Relaxed crystal structures

Tb2MnC4 (Ibam), relaxed in r2SCAN:
{"group": "Ibam", "cell": {"a": 7.641, "b": 9.564, "c": 5.162}, "sites": [["Tb", "8j", 0.1549, 0.3552, 0], ["Mn", "4a", 0, 0, 0.25], ["C", "8j", 0.1552, 0.6265, 0], ["C", "8j", 0.176, 0.0823, 0]]}

Er4UC4 (C2/m), relaxed in r2SCAN:
{"group": "C2/m", "cell": {"a": 11.733, "b": 3.568, "c": 8.661, "beta": 119.82}, "sites": [["Er", "4i", 0.2026, 0, 0.8053], ["Er", "4i", 0.3901, 0, 0.6062], ["U", "2a", 0, 0, 0], ["C", "4i", 0.193, 0, 0.2883], ["C", "4i", 0.4106, 0, 0.0885]]}

NiTa8C4S8 (R-3m), relaxed in r2SCAN:
{"group": "R-3m", "cell": {"a": 6.609, "c": 25.504}, "sites": [["Ni", "3a", 0, 0, 0], ["Ta", "6c", 0, 0, 0.1221], ["Ta", "18h", 0.1632, 0.8368, 0.2119], ["C", "3b", 0, 0, 0.5], ["C", "9d", 0.5, 0, 0.5], ["S", "6c", 0, 0, 0.2757], ["S", "18h", 0.1664, 0.8336, 0.6087]]}

NiTa8C4S8 (P-3m1), relaxed in r2SCAN:
{"group": "P-3m1", "cell": {"a": 6.599, "c": 8.682}, "sites": [["Ni", "1a", 0, 0, 0], ["Ta", "6i", 0.1693, 0.8307, 0.3683], ["Ta", "2d", "1/3", "2/3", 0.6348], ["C", "1b", 0, 0, 0.5], ["C", "3f", 0.5, 0, 0.5], ["S", "6i", 0.8363, 0.1637, 0.1793], ["S", "2d", "1/3", "2/3", 0.1809]]}

Er4UC4 (I4/m), relaxed in r2SCAN:
{"group": "I4/m", "cell": {"a": 7.877, "c": 4.994}, "sites": [["U", "2a", 0, 0, 0], ["Er", "8h", 0.1926, 0.3943, 0], ["C", "8h", 0.2731, 0.0882, 0]]}
